Relaxed structures from a DFT study of interstitial H in amorphous Ga-Zn oxide (Ga:Zn = 1:2)

They can include metastable forms and reference structures, such as a clean host or a free molecule. Learned potentials proposed many of the starting structures, and made any amorphous part.

A periodic cell (Ga24HO84Zn48, charge +1), relaxed in r2SCAN:
157
Lattice="12.448 0 0 0 12.448 0 0 0 12.448" pbc="T T T"
Zn 6.093 10.563 0.03
O 6.479 0.07 0.093
Zn 8.938 2.828 0.058
Zn 12.283 10.474 0.083
Zn 6.635 4.513 0.184
Zn 9.313 9.064 0.245
O 11.346 12.138 0.207
Ga 8.342 12.301 0.193
Ga 11.63 4.363 0.441
O 10.598 5.915 0.422
Zn 4.765 7.332 0.51
O 10.733 2.819 0.705
Zn 11.835 7.387 0.779
O 2.955 12.322 0.776
Zn 11.99 1.398 0.91
Ga 2.435 1.612 0.896
O 7.149 2.781 0.901
O 2.925 7.676 0.869
O 4.009 2.571 1.085
O 5.806 9.012 1.111
Zn 5.638 1.426 1.222
O 6.104 6.059 1.223
Zn 7.284 7.606 1.219
Zn 2.17 10.683 1.535
O 0.493 4.805 1.588
H 9.21 5.657 1.853
O 8.97 12.028 1.854
O 8.783 8.436 2
O 1.121 1.899 2.215
O 0.284 10.689 2.156
Zn 10.804 11.546 2.223
O 8.697 5.156 2.506
O 0.028 7.821 2.535
Zn 2.513 7.359 2.728
Ga 5.016 9.49 2.74
Zn 7.452 2.605 2.842
O 3.469 10.453 2.872
O 6.404 0.931 2.998
Zn 4.263 3.254 3.001
Ga 1.019 3.797 3.003
Zn 6.78 5.491 2.988
Zn 7.606 11.851 3.169
O 2.746 4.414 3.278
O 4.413 7.805 3.31
O 11.441 0.565 3.403
O 9.226 2.502 3.414
Ga 12.296 9.443 3.431
O 6.34 10.477 3.51
O 10.524 10.01 3.634
O 6.06 3.812 3.676
Ga 9.15 8.587 3.743
Ga 0.714 0.989 3.824
Zn 9.802 4.276 3.821
Zn 11.936 6.441 3.808
Zn 3.459 11.982 4.001
O 3.85 1.62 4.105
O 11.752 4.554 4.084
O 7.079 6.895 4.284
Ga 10.049 1.256 4.379
O 1.608 6.807 4.393
O 10.188 7.229 4.538
O 1.044 2.639 4.64
O 1.627 12.168 4.679
Zn 5.609 0.977 4.768
Ga 5.398 7.394 4.846
Zn 2.856 5.398 4.899
O 8.929 12.322 4.881
O 0.459 9.4 5.199
O 8.314 9.362 5.204
Zn 6.431 10.327 5.414
Zn 9.813 10.687 5.381
Zn 2.823 2.4 5.515
O 8.561 4.387 5.519
Zn 8.5 6.329 5.468
Zn 6.708 3.683 5.553
O 4.583 5.942 5.58
O 4.66 11.819 5.57
Zn 12.103 3.522 5.675
O 10.77 2.075 5.892
Ga 1.097 7.787 5.891
O 5.338 8.83 5.927
O 6.799 1.714 6.113
Zn 0.858 11.172 6.139
Zn 10.688 7.911 6.403
O 2.856 4.184 6.527
Zn 8.167 0.423 6.629
O 12.204 6.777 6.658
Zn 9.426 3.324 6.902
Zn 3.851 9.321 6.971
O 10.303 9.766 7.029
O 7.291 11.134 7.042
Ga 3.574 12.265 6.985
O 8.939 7.275 7.123
O 2.429 7.97 7.109
O 2.661 1.404 7.221
Ga 4.428 5.068 7.185
O 5.796 3.911 7.306
Zn 8.248 9.168 7.269
O 2.453 10.794 7.272
O 11.938 12.103 7.337
O 12.4 3.198 7.558
Ga 11.377 1.452 7.755
O 9.389 1.481 7.896
Zn 5.889 2.056 7.857
Zn 1.853 3.305 7.898
O 10.133 4.72 8.029
Zn 11.97 5.281 8.019
O 4.905 0.355 8.255
Ga 11.213 10.691 8.343
Ga 6.038 11.292 8.403
O 4.905 9.901 8.509
O 3.989 6.084 8.632
Ga 9.158 6.167 8.57
Ga 2.414 7.048 8.673
O 1.082 5.84 9.066
O 7.837 9.11 9.207
O 12.388 9.546 9.185
Zn 1.758 10.279 9.169
Zn 3.028 1.125 9.273
O 7.511 5.932 9.306
Zn 8.5 1.202 9.556
O 6.876 2.263 9.559
O 11.738 1.468 9.658
O 2.154 2.848 9.708
O 10.057 11.317 9.659
O 7.18 11.964 9.724
Zn 7.081 4.16 9.906
O 10.27 6.778 9.98
O 2.596 8.408 9.995
O 2.239 11.933 9.975
Ga 8.41 10.583 10.073
Zn 4.514 9.108 10.181
Zn 7.099 7.606 10.255
Zn 11.625 8.155 10.348
Ga 0.542 2.506 10.534
Zn 4.508 5.813 10.493
Zn 5.999 0.915 10.749
Zn 10.856 0.253 10.879
Ga 1.238 5.445 10.904
O 4.118 1.261 11
O 5.279 7.532 11.013
O 12.359 4.187 11.132
O 5.487 4.256 11.073
O 4.598 10.655 11.321
O 9.059 1.062 11.435
Zn 3.817 3.264 11.43
O 2.92 5.067 11.412
O 8.441 4.479 11.511
Ga 9.366 6.082 11.493
Ga 3.3 11.922 11.456
O 0.596 7.114 11.565
Ga 2.031 8.283 11.831
O 8.25 7.514 11.897
O 8.22 10.524 11.927
O 1.079 1.734 12.093
O 11.138 8.948 12.152
O 1.669 10.033 12.17

A periodic cell (Ga24HO84Zn48, charge +1), relaxed in HSE06:
157
Lattice="12.448 0 0 0 12.448 0 0 0 12.448" pbc="T T T"
Zn 8.939 2.829 0.044
Zn 6.093 10.565 0.021
O 6.484 0.074 0.083
Zn 12.283 10.462 0.098
Zn 6.642 4.523 0.188
Zn 9.306 9.063 0.243
O 11.359 12.137 0.206
Ga 8.34 12.296 0.183
Ga 11.632 4.359 0.431
O 10.595 5.904 0.423
Zn 4.779 7.345 0.504
O 10.735 2.818 0.688
Zn 11.83 7.377 0.785
O 2.946 12.324 0.761
Zn 11.997 1.403 0.893
Ga 2.432 1.608 0.895
O 7.155 2.788 0.902
O 2.933 7.661 0.865
O 4.004 2.563 1.083
O 5.808 9.021 1.116
Zn 5.652 1.43 1.22
O 6.112 6.066 1.232
Zn 7.287 7.615 1.221
Zn 2.173 10.684 1.529
O 0.494 4.782 1.577
O 8.967 12.011 1.837
H 9.218 5.633 1.851
O 8.782 8.445 2.005
O 1.12 1.888 2.211
O 0.288 10.681 2.161
Zn 10.805 11.553 2.226
O 8.702 5.167 2.522
O 0.004 7.817 2.545
Zn 2.543 7.347 2.73
Ga 5.023 9.498 2.744
Zn 7.455 2.609 2.84
O 3.483 10.463 2.856
O 6.407 0.935 2.997
Zn 4.256 3.253 3.005
Ga 1.015 3.791 2.996
Zn 6.78 5.489 2.995
Zn 7.606 11.858 3.158
O 2.735 4.409 3.281
O 4.423 7.818 3.316
O 11.438 0.561 3.413
O 9.227 2.498 3.422
Ga 12.297 9.438 3.43
O 6.344 10.483 3.513
O 10.53 10.008 3.636
O 6.059 3.808 3.677
Ga 9.17 8.588 3.739
Ga 0.711 0.982 3.812
Zn 9.799 4.27 3.828
Zn 11.936 6.44 3.83
Zn 3.455 11.969 4.015
O 3.852 1.621 4.106
O 11.757 4.549 4.078
O 7.056 6.871 4.311
Ga 10.048 1.256 4.382
O 1.615 6.82 4.394
O 10.184 7.23 4.543
O 1.041 2.627 4.624
O 1.623 12.172 4.675
Zn 5.606 0.98 4.765
Zn 2.833 5.388 4.904
Ga 5.384 7.389 4.856
O 8.935 12.324 4.883
O 8.325 9.346 5.201
O 0.462 9.402 5.195
Zn 6.448 10.301 5.412
Zn 9.807 10.682 5.375
Zn 2.813 2.386 5.51
O 8.566 4.391 5.53
Zn 8.496 6.337 5.477
Zn 6.715 3.686 5.556
O 4.548 5.956 5.589
O 4.654 11.828 5.576
Zn 12.103 3.494 5.658
O 10.76 2.07 5.895
Ga 1.105 7.797 5.888
O 5.329 8.829 5.924
O 6.796 1.716 6.113
Zn 0.867 11.178 6.141
Zn 10.688 7.913 6.4
O 2.844 4.174 6.523
Zn 8.164 0.427 6.62
O 12.211 6.783 6.642
Zn 9.438 3.333 6.911
Zn 3.853 9.32 6.982
O 10.306 9.772 7.029
O 7.296 11.132 7.037
Ga 3.582 12.264 6.995
O 8.951 7.273 7.134
O 2.417 7.984 7.121
O 2.669 1.398 7.221
Ga 4.407 5.063 7.178
O 5.774 3.913 7.291
Zn 8.265 9.165 7.279
O 2.456 10.805 7.279
O 11.936 12.106 7.344
O 12.389 3.194 7.549
Ga 11.371 1.45 7.761
O 9.392 1.482 7.897
Zn 5.892 2.064 7.854
Zn 1.84 3.276 7.883
O 10.141 4.729 8.037
Zn 11.977 5.288 8.009
O 4.911 0.354 8.255
Ga 11.209 10.695 8.342
Ga 6.043 11.293 8.39
O 4.913 9.905 8.509
O 3.969 6.076 8.623
Ga 9.166 6.168 8.578
Ga 2.409 7.054 8.676
O 1.069 5.863 9.073
O 7.837 9.118 9.211
O 12.377 9.557 9.191
Zn 1.747 10.288 9.175
Zn 3.016 1.127 9.282
O 7.519 5.931 9.303
Zn 8.497 1.205 9.554
O 6.88 2.268 9.554
O 11.738 1.47 9.661
O 2.14 2.845 9.697
O 10.054 11.316 9.657
O 7.181 11.964 9.71
Zn 7.082 4.165 9.92
O 10.264 6.784 9.988
O 2.596 8.4 10.004
O 2.244 11.933 9.985
Ga 8.408 10.59 10.067
Zn 4.506 9.114 10.18
Zn 7.105 7.601 10.253
Zn 11.627 8.159 10.362
Ga 0.54 2.512 10.532
Zn 4.503 5.817 10.479
Zn 5.998 0.912 10.732
Zn 10.856 0.248 10.879
Ga 1.235 5.448 10.9
O 4.122 1.266 10.998
O 5.28 7.535 11.005
O 12.362 4.19 11.128
O 5.489 4.271 11.08
O 4.598 10.659 11.32
O 9.059 1.055 11.432
O 2.916 5.07 11.396
Zn 3.829 3.278 11.453
O 8.444 4.485 11.511
Ga 9.369 6.084 11.497
Ga 3.316 11.934 11.452
O 0.598 7.11 11.574
Ga 2.033 8.272 11.838
O 8.251 7.509 11.899
O 8.219 10.526 11.915
O 1.087 1.756 12.091
O 11.133 8.943 12.164
O 1.663 10.012 12.18

A periodic cell (Ga24O84Zn48), relaxed in r2SCAN:
156
Lattice="12.448 0 0 0 12.448 0 0 0 12.448" pbc="T T T"
Zn 8.967 2.844 0.111
Zn 6.133 10.541 0.074
Zn 12.285 10.471 0.111
O 6.5 0.044 0.156
O 11.365 12.142 0.221
Ga 8.367 12.299 0.227
Zn 6.77 4.566 0.307
Zn 9.313 9.06 0.288
Ga 11.676 4.358 0.427
O 10.713 5.923 0.387
Zn 4.812 7.379 0.536
O 10.772 2.82 0.718
O 7.139 2.719 0.816
Zn 11.874 7.399 0.804
O 2.973 12.323 0.804
Zn 12.018 1.393 0.906
Ga 2.445 1.609 0.922
O 2.963 7.72 0.906
O 4.018 2.566 1.121
O 5.871 9.006 1.168
Zn 5.687 1.429 1.298
O 6.053 6.074 1.29
Zn 7.368 7.475 1.321
O 0.574 4.755 1.55
Zn 2.188 10.68 1.554
O 8.995 11.992 1.88
O 8.78 8.469 2.048
O 1.119 1.868 2.236
O 0.297 10.684 2.181
Zn 10.823 11.549 2.265
O 8.393 4.821 2.353
O 0.033 7.824 2.57
Zn 7.526 2.848 2.789
Zn 2.568 7.418 2.77
Ga 5.067 9.521 2.768
O 3.492 10.454 2.889
Zn 4.259 3.251 3.026
Ga 1.016 3.792 3.013
O 6.494 1.061 3.053
Zn 6.755 5.494 3.094
Zn 7.635 11.95 3.218
O 2.738 4.395 3.324
O 9.294 2.465 3.397
O 4.449 7.854 3.379
O 11.463 0.5 3.503
Zn 9.798 4.327 3.494
Ga 12.302 9.446 3.463
O 6.342 10.574 3.542
O 10.533 10.002 3.682
O 5.964 3.819 3.774
Zn 11.923 6.451 3.836
Ga 9.135 8.591 3.793
Ga 0.73 0.979 3.858
O 11.715 4.555 4.024
Zn 3.487 11.982 4.019
O 3.836 1.595 4.103
O 7.119 6.939 4.333
Ga 10.064 1.262 4.42
O 1.644 6.83 4.406
O 10.18 7.224 4.565
O 1.021 2.648 4.653
O 1.657 12.166 4.714
Zn 5.627 1.034 4.776
Zn 2.898 5.422 4.905
Ga 5.439 7.435 4.907
O 8.938 12.332 4.934
O 0.482 9.406 5.225
O 8.312 9.392 5.247
Zn 6.435 10.391 5.446
Zn 9.826 10.698 5.419
Zn 2.824 2.424 5.5
Zn 8.54 6.265 5.49
Zn 12.046 3.544 5.647
Zn 6.699 3.675 5.597
O 8.532 4.354 5.555
O 4.589 6.001 5.638
O 4.684 11.848 5.598
O 10.777 2.07 5.938
Ga 1.121 7.791 5.909
O 5.378 8.871 5.99
O 6.785 1.713 6.18
Zn 0.868 11.18 6.166
Zn 10.695 7.9 6.433
O 2.868 4.202 6.528
O 12.221 6.765 6.645
Zn 8.171 0.444 6.672
Zn 9.421 3.343 6.918
Zn 3.866 9.346 7.006
Ga 3.579 12.291 6.995
O 8.948 7.267 7.142
O 2.441 7.994 7.139
O 10.323 9.756 7.057
O 7.299 11.157 7.093
O 2.669 1.426 7.206
Ga 4.426 5.082 7.219
Zn 8.24 9.156 7.29
O 2.466 10.816 7.3
O 5.782 3.921 7.357
O 11.946 12.107 7.357
O 12.404 3.232 7.541
Ga 11.381 1.465 7.769
O 9.395 1.498 7.937
Zn 5.891 2.079 7.918
Zn 1.855 3.28 7.871
Zn 11.993 5.275 8.038
O 10.149 4.732 8.055
O 4.891 0.382 8.292
Ga 11.23 10.69 8.365
Ga 6.04 11.331 8.445
O 4.903 9.943 8.548
Ga 9.169 6.173 8.605
O 4 6.1 8.672
Ga 2.433 7.073 8.705
O 1.088 5.879 9.089
O 7.85 9.114 9.234
O 12.413 9.562 9.221
Zn 1.783 10.307 9.21
Zn 3.094 1.154 9.308
O 7.516 5.943 9.329
Zn 8.51 1.224 9.595
O 6.886 2.283 9.615
O 11.764 1.47 9.666
O 2.172 2.845 9.68
O 10.071 11.322 9.674
O 7.188 11.982 9.768
Zn 7.115 4.178 9.989
O 10.277 6.803 10.006
O 2.623 8.435 10.021
O 2.291 11.957 10.005
Ga 8.421 10.595 10.09
Zn 4.546 9.125 10.21
Zn 7.138 7.605 10.307
Zn 11.647 8.156 10.379
Ga 0.586 2.501 10.531
Zn 4.551 5.821 10.526
Zn 10.871 0.26 10.89
Zn 6.055 0.96 10.85
Ga 1.273 5.447 10.918
O 5.305 7.555 11.035
O 4.162 1.287 11.053
O 12.397 4.18 11.114
O 5.555 4.317 11.179
O 2.954 5.063 11.427
O 4.62 10.648 11.382
O 9.084 1.056 11.464
O 8.505 4.478 11.517
Ga 3.354 11.947 11.487
Zn 3.926 3.302 11.567
Ga 9.417 6.084 11.551
O 0.642 7.124 11.584
Ga 2.064 8.299 11.858
O 8.25 10.524 11.943
O 8.272 7.493 11.953
O 1.11 1.738 12.101
O 11.144 8.949 12.181
O 1.671 10.041 12.194

A periodic cell (Ga24HO84Zn48, charge -1), relaxed in r2SCAN:
157
Lattice="12.448 0 0 0 12.448 0 0 0 12.448" pbc="T T T"
O 6.412 0.033 0.054
Zn 12.411 10.429 0.091
O 11.561 12.157 0.224
Ga 8.27 12.273 0.173
Zn 9.009 2.72 0.298
Ga 2.896 1.552 0.363
Zn 6.368 4.271 0.362
Ga 11.816 4.365 0.432
Ga 8.995 5.786 0.43
O 10.825 5.892 0.386
Zn 9.253 9.02 0.461
O 10.935 2.808 0.647
O 2.977 12.192 0.591
Zn 11.795 7.502 0.668
Zn 12.268 1.412 0.905
O 7.142 2.631 1.034
Zn 6.845 7.738 1.008
O 5.551 9.161 1.062
Zn 5.71 1.24 1.392
O 4.182 2.41 1.353
O 5.904 5.974 1.376
O 2.56 7.494 1.423
O 0.686 4.742 1.682
Zn 4.252 6.81 1.813
Zn 2.23 10.807 1.774
O 8.96 12.108 1.823
O 1.407 1.808 2.125
O 8.369 8.497 2.084
O 0.375 10.537 2.083
Zn 10.821 11.607 2.137
O 8.676 5.307 2.205
Zn 1.365 6.473 2.434
O 12.147 7.681 2.576
Ga 1.51 3.565 2.827
Ga 5.092 9.624 2.785
Zn 7.425 2.522 2.977
Zn 6.925 5.491 3.019
O 3.632 10.685 2.997
O 11.528 0.666 3.25
O 6.415 0.848 3.207
O 9.274 2.485 3.2
Zn 4.409 3.13 3.178
O 3.038 4.532 3.16
Zn 7.711 11.82 3.24
O 4.712 7.901 3.4
Ga 12.186 9.383 3.362
Zn 9.682 4.328 3.544
O 10.521 10.137 3.479
O 6.48 10.431 3.618
Ga 0.795 1.054 3.734
O 6.166 3.833 3.755
Ga 8.594 8.334 3.851
Zn 11.624 6.435 4.113
O 11.458 4.582 4.163
Zn 3.542 12.132 4.224
Ga 10.115 1.306 4.256
O 1.406 6.517 4.391
O 7.266 6.915 4.364
O 3.948 1.696 4.454
O 1.166 2.732 4.542
O 10.002 7.354 4.636
O 1.632 12.211 4.613
O 9.008 12.377 4.837
Zn 2.931 5.432 4.886
Zn 5.707 0.974 5.022
Ga 5.558 7.412 4.95
O 0.498 9.413 5.064
Zn 9.828 10.642 5.208
O 8.272 9.424 5.301
O 8.599 4.321 5.428
O 4.725 5.894 5.524
Zn 6.409 10.408 5.548
Zn 12.103 3.533 5.578
Zn 6.768 3.674 5.616
Zn 8.639 6.192 5.678
Ga 1.118 7.795 5.7
O 4.786 11.787 5.75
O 10.777 2.048 5.809
Zn 2.741 2.291 5.854
O 5.52 8.76 6.135
Zn 0.869 11.229 6.063
O 6.959 1.741 6.261
O 2.918 4.21 6.54
O 12.144 6.969 6.52
Zn 10.605 8.08 6.462
Zn 8.395 0.467 6.652
O 2.612 7.718 6.724
Zn 9.559 3.335 6.829
Zn 3.841 9.268 6.839
O 10.297 9.927 6.99
O 2.425 10.662 7.1
O 7.424 11.239 7.115
Ga 4.515 5.075 7.168
O 8.911 7.294 7.215
O 5.897 3.956 7.335
Zn 8.271 9.222 7.315
Ga 3.756 12.028 7.298
O 12.015 12.165 7.315
O 2.714 1.106 7.359
O 0.091 3.05 7.396
Ga 11.504 1.496 7.757
O 10.251 4.762 7.89
O 9.513 1.532 7.964
Zn 6.044 2.172 7.998
Zn 1.692 3.917 7.996
Zn 11.879 5.829 8.095
O 4.774 10.385 8.253
Ga 11.215 10.815 8.32
O 5.063 0.553 8.503
Ga 2.588 7.09 8.454
Ga 6.202 11.494 8.466
O 4.09 6.052 8.631
Ga 9.334 6.173 8.657
O 1.249 5.816 8.876
Zn 1.751 10.249 8.951
O 12.368 9.705 9.185
O 8.071 9.135 9.259
Zn 2.943 1.159 9.351
O 7.757 5.854 9.43
O 10.842 6.924 9.412
O 2.716 8.601 9.445
Zn 8.567 1.251 9.63
O 2.198 3.011 9.601
O 11.819 1.544 9.694
O 10.129 11.447 9.692
O 6.948 2.322 9.758
Zn 4.591 9.179 9.848
O 7.314 12.008 9.836
O 2.183 11.894 9.917
Ga 8.541 10.621 10.139
Zn 7.241 4.2 10.184
Zn 7.473 7.56 10.305
Zn 11.679 8.32 10.348
Ga 0.617 2.62 10.496
Zn 4.681 6.187 10.607
O 5.637 7.811 10.616
Zn 5.816 0.976 10.779
Ga 1.277 5.661 10.782
Zn 3.752 3.596 10.911
Zn 10.944 0.336 10.951
O 4.654 10.777 10.986
O 3.985 1.644 11.112
O 0.073 4.313 11.123
O 5.495 4.468 11.091
O 2.971 5.346 11.301
Ga 2.971 11.292 11.436
O 9.127 1.055 11.53
O 0.747 7.293 11.55
H 3.808 7.955 11.651
O 8.349 4.38 11.894
O 1.248 1.886 12.032
O 8.244 10.476 11.971
O 8.299 7.361 12.146
Ga 2.371 8.125 12.123
O 11.068 9.045 12.162
O 1.84 9.931 12.199
Zn 5.963 10.551 12.325

A periodic cell (Ga24HO84Zn48, charge -1), relaxed in HSE06:
157
Lattice="12.448 0 0 0 12.448 0 0 0 12.448" pbc="T T T"
O 6.413 0.035 0.038
Zn 12.413 10.427 0.114
O 11.567 12.158 0.229
Ga 8.264 12.271 0.162
Ga 2.91 1.542 0.34
Zn 9.012 2.723 0.281
Zn 6.373 4.284 0.358
Ga 11.818 4.366 0.436
Ga 8.996 5.787 0.438
O 10.823 5.886 0.395
Zn 9.245 9.022 0.453
O 10.939 2.811 0.638
O 2.967 12.189 0.573
Zn 11.794 7.495 0.672
Zn 12.275 1.416 0.895
O 7.142 2.636 1.025
Zn 6.857 7.742 1.023
O 5.57 9.173 1.074
Zn 5.719 1.242 1.382
O 4.175 2.391 1.353
O 5.913 5.982 1.382
O 2.559 7.474 1.412
O 0.676 4.735 1.696
Zn 4.268 6.84 1.808
Zn 2.245 10.804 1.768
O 8.951 12.1 1.807
O 1.387 1.802 2.133
O 8.383 8.49 2.091
O 0.394 10.535 2.089
Zn 10.814 11.622 2.146
O 8.676 5.301 2.208
Zn 1.373 6.466 2.442
O 12.159 7.683 2.579
Ga 1.503 3.55 2.824
Ga 5.106 9.639 2.79
Zn 7.425 2.522 2.962
Zn 6.927 5.484 3.023
O 3.649 10.698 2.987
O 6.414 0.853 3.2
O 9.27 2.483 3.216
Zn 4.406 3.119 3.176
O 3.025 4.509 3.167
Zn 7.713 11.833 3.238
O 11.519 0.66 3.276
O 4.722 7.917 3.398
Ga 12.195 9.386 3.359
O 10.539 10.145 3.475
Zn 9.68 4.321 3.556
O 6.488 10.441 3.626
Ga 0.786 1.05 3.736
O 6.167 3.826 3.754
Ga 8.584 8.318 3.854
Zn 11.626 6.439 4.114
O 11.448 4.592 4.18
Zn 3.536 12.126 4.236
Ga 10.11 1.31 4.269
O 1.409 6.523 4.397
O 7.255 6.912 4.371
O 3.95 1.692 4.459
O 1.16 2.723 4.538
O 9.995 7.348 4.632
O 1.63 12.219 4.617
O 9.01 12.378 4.84
Zn 2.917 5.415 4.886
Ga 5.548 7.412 4.949
Zn 5.705 0.969 5.016
O 0.504 9.413 5.058
Zn 9.819 10.636 5.193
O 8.277 9.41 5.299
O 8.594 4.328 5.445
O 4.705 5.904 5.522
Zn 12.103 3.513 5.57
Zn 6.772 3.668 5.615
Zn 6.41 10.396 5.553
Zn 8.634 6.199 5.683
Ga 1.121 7.801 5.698
O 10.762 2.052 5.816
O 4.787 11.787 5.754
Zn 2.74 2.283 5.852
O 5.511 8.756 6.13
Zn 0.879 11.234 6.066
O 6.956 1.738 6.258
Zn 10.598 8.085 6.447
O 2.909 4.204 6.542
O 12.146 6.988 6.517
Zn 8.395 0.471 6.649
O 2.601 7.73 6.732
Zn 9.57 3.348 6.841
Zn 3.839 9.27 6.844
O 10.3 9.934 6.983
O 2.43 10.671 7.107
O 7.428 11.236 7.112
Ga 4.504 5.072 7.155
O 8.922 7.293 7.22
O 5.875 3.951 7.32
Zn 8.285 9.223 7.321
Ga 3.766 12.025 7.304
O 12.013 12.169 7.322
O 2.734 1.104 7.364
O 0.085 3.038 7.398
Ga 11.502 1.495 7.771
O 10.262 4.772 7.899
O 9.519 1.53 7.97
Zn 6.049 2.174 7.992
Zn 1.68 3.912 7.999
Zn 11.876 5.866 8.097
O 4.782 10.387 8.251
Ga 11.212 10.816 8.315
O 5.073 0.548 8.503
Ga 2.584 7.087 8.451
Ga 6.208 11.494 8.454
O 4.08 6.046 8.615
Ga 9.342 6.177 8.661
O 1.247 5.818 8.876
Zn 1.747 10.243 8.948
O 12.362 9.708 9.176
O 8.075 9.137 9.263
Zn 2.924 1.155 9.354
O 7.772 5.857 9.432
O 10.839 6.935 9.421
O 2.715 8.594 9.442
Zn 8.564 1.252 9.631
O 2.185 3.008 9.603
O 11.822 1.546 9.707
O 6.953 2.328 9.747
O 10.133 11.436 9.693
Zn 4.586 9.176 9.846
O 7.318 12.003 9.824
O 2.183 11.885 9.92
Ga 8.542 10.624 10.134
Zn 7.239 4.208 10.189
Zn 7.468 7.56 10.306
Zn 11.68 8.33 10.354
Ga 0.611 2.626 10.507
Zn 4.679 6.183 10.586
O 5.633 7.806 10.606
Zn 5.813 0.976 10.757
Ga 1.274 5.663 10.777
Zn 3.748 3.604 10.901
Zn 10.942 0.325 10.953
O 4.645 10.766 10.988
O 3.986 1.651 11.104
O 0.078 4.317 11.132
O 5.492 4.468 11.09
O 2.966 5.352 11.285
Ga 2.966 11.277 11.432
O 9.127 1.05 11.527
O 0.749 7.288 11.55
H 3.812 7.966 11.653
O 8.348 4.389 11.9
O 1.261 1.905 12.038
O 8.246 10.48 11.961
Ga 2.368 8.118 12.122
O 8.301 7.359 12.154
O 11.073 9.041 12.176
O 1.841 9.923 12.201
Zn 5.958 10.552 12.316

A periodic cell (Ga24O84Zn48), relaxed in r2SCAN:
156
Lattice="12.448 0 0 0 12.448 0 0 0 12.448" pbc="T T T"
O 6.445 0.056 0.065
Zn 12.417 10.459 0.078
O 11.555 12.171 0.211
Ga 8.307 12.286 0.162
Zn 9.031 2.736 0.257
Zn 6.399 4.273 0.32
Ga 2.867 1.58 0.402
Ga 11.823 4.389 0.444
Ga 8.996 5.778 0.391
O 10.82 5.904 0.367
Zn 9.292 9.053 0.422
O 2.983 12.219 0.619
O 10.935 2.838 0.69
Zn 11.763 7.512 0.684
Zn 12.25 1.424 0.905
Zn 6.915 7.778 0.929
O 7.176 2.648 1.013
O 2.69 7.491 0.974
O 5.541 9.143 1.051
O 4.198 2.446 1.316
O 6 5.991 1.286
Zn 5.73 1.283 1.383
Zn 4.413 7.012 1.511
O 0.729 4.848 1.63
Zn 2.248 10.799 1.748
O 9 12.11 1.807
O 8.409 8.529 2.039
O 1.394 1.871 2.122
O 0.403 10.549 2.065
Zn 10.849 11.601 2.146
O 8.699 5.278 2.166
Zn 1.577 6.605 2.317
O 12.29 7.704 2.544
Ga 1.429 3.644 2.834
Ga 5.097 9.625 2.785
Zn 7.455 2.57 2.961
Zn 6.942 5.495 2.962
O 3.63 10.676 2.985
Zn 4.4 3.195 3.124
O 2.995 4.553 3.146
O 6.452 0.88 3.178
O 9.298 2.493 3.218
Zn 7.74 11.849 3.217
O 11.552 0.659 3.261
O 4.665 7.869 3.277
Ga 12.251 9.398 3.37
Zn 9.75 4.337 3.497
O 10.574 10.12 3.482
O 6.494 10.466 3.558
Ga 0.815 1.082 3.735
O 6.162 3.861 3.732
Ga 8.628 8.338 3.806
O 11.546 4.596 4.099
Zn 11.726 6.463 4.091
Zn 3.564 12.18 4.131
Ga 10.127 1.296 4.26
O 1.58 6.711 4.325
O 7.26 6.939 4.29
O 3.962 1.736 4.401
O 1.15 2.767 4.539
O 10.025 7.322 4.568
O 1.676 12.265 4.643
Zn 2.968 5.48 4.836
Ga 5.537 7.424 4.835
O 9.025 12.359 4.837
Zn 5.725 1.009 4.966
O 0.553 9.454 5.085
Zn 9.856 10.624 5.204
O 8.293 9.42 5.26
O 8.596 4.311 5.396
O 4.72 5.958 5.538
Zn 6.458 10.424 5.485
Zn 12.083 3.553 5.58
Zn 6.76 3.678 5.605
Zn 8.623 6.184 5.598
Ga 1.172 7.834 5.745
O 4.774 11.831 5.695
O 10.787 2.046 5.81
Zn 2.765 2.438 5.752
O 5.421 8.845 5.912
Zn 0.901 11.233 6.058
O 6.954 1.733 6.252
O 12.159 6.906 6.388
Zn 10.596 8.025 6.423
O 2.886 4.316 6.531
Zn 8.364 0.428 6.645
Zn 9.534 3.32 6.815
Zn 3.901 9.351 6.878
O 2.478 7.97 7.019
O 10.309 9.875 6.987
O 8.861 7.291 7.141
O 7.385 11.2 7.1
Ga 3.685 12.272 7.116
Ga 4.51 5.115 7.165
O 2.513 10.798 7.185
O 2.704 1.338 7.334
O 5.82 3.908 7.303
Zn 8.264 9.215 7.305
O 12.034 12.14 7.314
O 0.038 3.084 7.414
Ga 11.49 1.482 7.732
O 9.499 1.5 7.941
O 10.199 4.769 7.866
Zn 6.002 2.109 7.965
Zn 1.689 3.863 7.969
Zn 11.85 5.817 8.028
Ga 11.241 10.767 8.303
O 4.988 0.428 8.408
O 4.966 9.997 8.387
Ga 6.133 11.373 8.461
O 4.152 6.145 8.623
Ga 9.266 6.188 8.599
Ga 2.58 7.081 8.609
O 1.218 5.808 8.859
Zn 1.765 10.345 8.968
O 0 9.663 9.146
O 10.794 6.99 9.264
O 8.004 9.098 9.265
Zn 2.964 1.19 9.351
O 7.686 5.868 9.389
Zn 8.536 1.222 9.592
O 2.175 3.026 9.619
O 11.816 1.5 9.668
O 6.909 2.291 9.708
O 10.141 11.359 9.686
O 7.276 11.987 9.791
O 2.204 11.94 9.934
O 2.753 8.381 9.967
Zn 4.747 9.094 10.034
Zn 7.229 4.178 10.129
Ga 8.507 10.602 10.112
Zn 7.414 7.538 10.335
Zn 11.616 8.305 10.31
Ga 0.589 2.583 10.488
Zn 4.711 6.102 10.586
Zn 5.838 0.989 10.814
Ga 1.215 5.596 10.752
Zn 10.932 0.295 10.917
Zn 3.716 3.58 10.92
O 5.598 7.712 10.981
O 4.672 10.767 11.045
O 3.988 1.617 11.103
O 0.022 4.266 11.114
O 5.479 4.389 11.063
O 2.941 5.384 11.235
Ga 3.014 11.365 11.447
O 9.132 1.059 11.486
O 0.604 7.233 11.465
O 8.357 4.383 11.826
Ga 2.189 8.176 11.787
O 1.238 1.867 12.026
O 8.238 10.49 11.955
O 8.373 7.378 12.097
O 11.1 9.062 12.133
O 1.857 9.969 12.136
Zn 5.997 10.59 12.387
